Relaxed surfaces of SeTe2Cd3 (Imm2)

Miller indices refer to the conventional cell with roughly a = 4.5 Å, b = 13.5 Å, c = 6.4 Å. A slab's termination, or an adsorbate's site, needn't be the most stable one. Unless it was free, the lattice is the bulk crystal's, which may come from another functional.

A (010) slab (6 Cd, 2 Se and 4 Te atoms), relaxed in r2SCAN+rVV10:
12
Lattice="4.5148 0 0 0 6.3621 0 0 0 25.626" pbc="T T F"
Te 0 0.042 6.94
Cd 2.257 5.105 7.862
Cd 0 1.61 9.259
Se 2.257 3.067 9.484
Te 0 6.291 11.577
Cd 2.257 4.595 11.674
Cd 0 1.414 13.952
Te 2.257 3.11 14.049
Se 0 6.248 16.142
Cd 2.257 4.791 16.367
Cd 0 1.924 17.764
Te 2.257 3.223 18.686

A (100) slab (15 Cd, 5 Se and 10 Te atoms), relaxed in r2SCAN+rVV10:
30
Lattice="6.3621 0 0 0 13.5404 0 0 0 23.4096" pbc="T T F"
Te 6.336 4.547 6.908
Te 6.336 8.993 6.908
Se 6.304 0 7.133
Cd 1.169 2.193 7.719
Cd 1.169 11.347 7.719
Cd 1.356 6.77 7.811
Cd 4.892 4.612 9.31
Cd 4.892 8.929 9.31
Cd 5.034 0 9.436
Te 3.324 2.255 9.451
Se 3.329 6.77 9.503
Te 3.324 11.286 9.451
Se 0.108 0 11.705
Cd 1.642 2.183 11.705
Te 0.081 4.547 11.705
Cd 1.845 6.77 11.705
Te 0.081 8.994 11.705
Cd 1.642 11.358 11.705
Se 3.329 6.77 13.907
Cd 5.034 0 13.973
Te 3.324 2.255 13.958
Te 3.324 11.286 13.958
Cd 4.892 4.612 14.099
Cd 4.892 8.929 14.099
Cd 1.356 6.77 15.599
Cd 1.169 2.193 15.691
Cd 1.169 11.347 15.691
Se 6.304 0 16.277
Te 6.336 4.547 16.501
Te 6.336 8.993 16.501

A (132) slab (15 Cd, 5 Se and 10 Te atoms), relaxed in r2SCAN+rVV10 with the first 6 atoms held:
30
Lattice="7.8135 0 0 -0.0186 11.0458 0 0 0 23.5891" pbc="T T F"
Cd 2.523 6.479 11.696
Se 0.007 0.01 11.783
Te 2.575 3.672 11.798
Te 5.206 7.354 11.817
Cd 5.313 10.161 11.807
Cd 7.753 2.682 11.893
Te 5.263 7.197 7.014
Te 0.187 10.904 7.043
Se 2.636 3.716 7.193
Cd 0.455 2.487 7.839
Cd 5.56 9.832 7.764
Cd 2.856 6.194 7.943
Cd 3.805 2.824 9.359
Cd 6.519 6.508 9.432
Cd 1.182 10.098 9.547
Te 3.872 0.006 9.559
Te 6.485 3.682 9.583
Se 1.223 7.411 9.575
Te 3.892 0.032 14.048
Se 6.477 3.667 14.026
Te 1.226 7.414 14.011
Cd 1.16 10.247 14.06
Cd 3.93 2.858 14.199
Cd 6.436 6.333 14.188
Cd 0.304 2.572 15.729
Cd 3.035 6.252 15.743
Cd 5.565 9.707 15.763
Se 5.333 7.216 16.409
Te 0.078 10.981 16.542
Te 2.704 3.649 16.595

A (130) slab (30 Cd, 10 Se and 20 Te atoms), relaxed in r2SCAN+rVV10:
60
Lattice="6.3621 0 0 0 19.1519 0 0 0 30.4961" pbc="T T F"
Cd 1.554 11.197 8.604
Te 6.144 0.178 8.688
Te 3.438 2.983 8.73
Cd 1.608 4.867 8.743
Te 3.417 9.337 8.7
Te 6.122 13.121 8.756
Cd 1.614 17.438 8.805
Se 6.163 6.523 8.939
Se 3.37 15.712 8.954
Cd 1.544 1.637 10.422
Cd 1.542 7.97 10.38
Cd 4.719 11.256 10.406
Cd 4.735 17.511 10.397
Cd 4.868 4.735 10.49
Cd 1.688 14.315 10.521
Se 0.035 3.163 12.028
Te 0.019 9.661 12.05
Se 3.16 12.689 12.041
Te 3.168 0.016 12.077
Te 3.16 6.349 12.052
Te 0.034 15.991 12.094
Cd 4.679 14.273 13.519
Cd 4.926 1.605 13.617
Cd 1.507 4.69 13.606
Cd 4.728 8.053 13.668
Cd 1.736 11.165 13.701
Cd 1.551 17.648 13.799
Te 3.201 3.155 15.237
Se 3.172 9.533 15.233
Te 0.02 12.794 15.221
Se 6.353 0.043 15.263
Te 0.02 6.421 15.259
Te 3.201 15.933 15.275
Cd 4.732 11.08 16.697
Cd 1.547 1.523 16.828
Cd 4.917 17.563 16.795
Cd 4.688 4.886 16.89
Cd 1.745 7.971 16.879
Cd 1.498 14.455 16.977
Te 6.341 3.227 18.444
Te 6.349 9.559 18.419
Te 3.215 12.737 18.403
Te 3.2 19.067 18.447
Se 3.216 6.413 18.468
Se 6.341 16.039 18.455
Cd 1.687 4.84 20.006
Cd 4.869 14.412 19.975
Cd 4.723 1.606 20.116
Cd 4.725 7.939 20.074
Cd 1.554 11.217 20.099
Cd 1.538 17.472 20.09
Se 0.189 13.016 21.542
Se 2.982 3.053 21.557
Cd 4.795 11.29 21.691
Te 2.941 15.607 21.74
Te 0.236 0.239 21.796
Cd 4.789 4.709 21.753
Te 0.257 6.593 21.767
Te 2.963 9.398 21.808
Cd 4.735 17.531 21.892
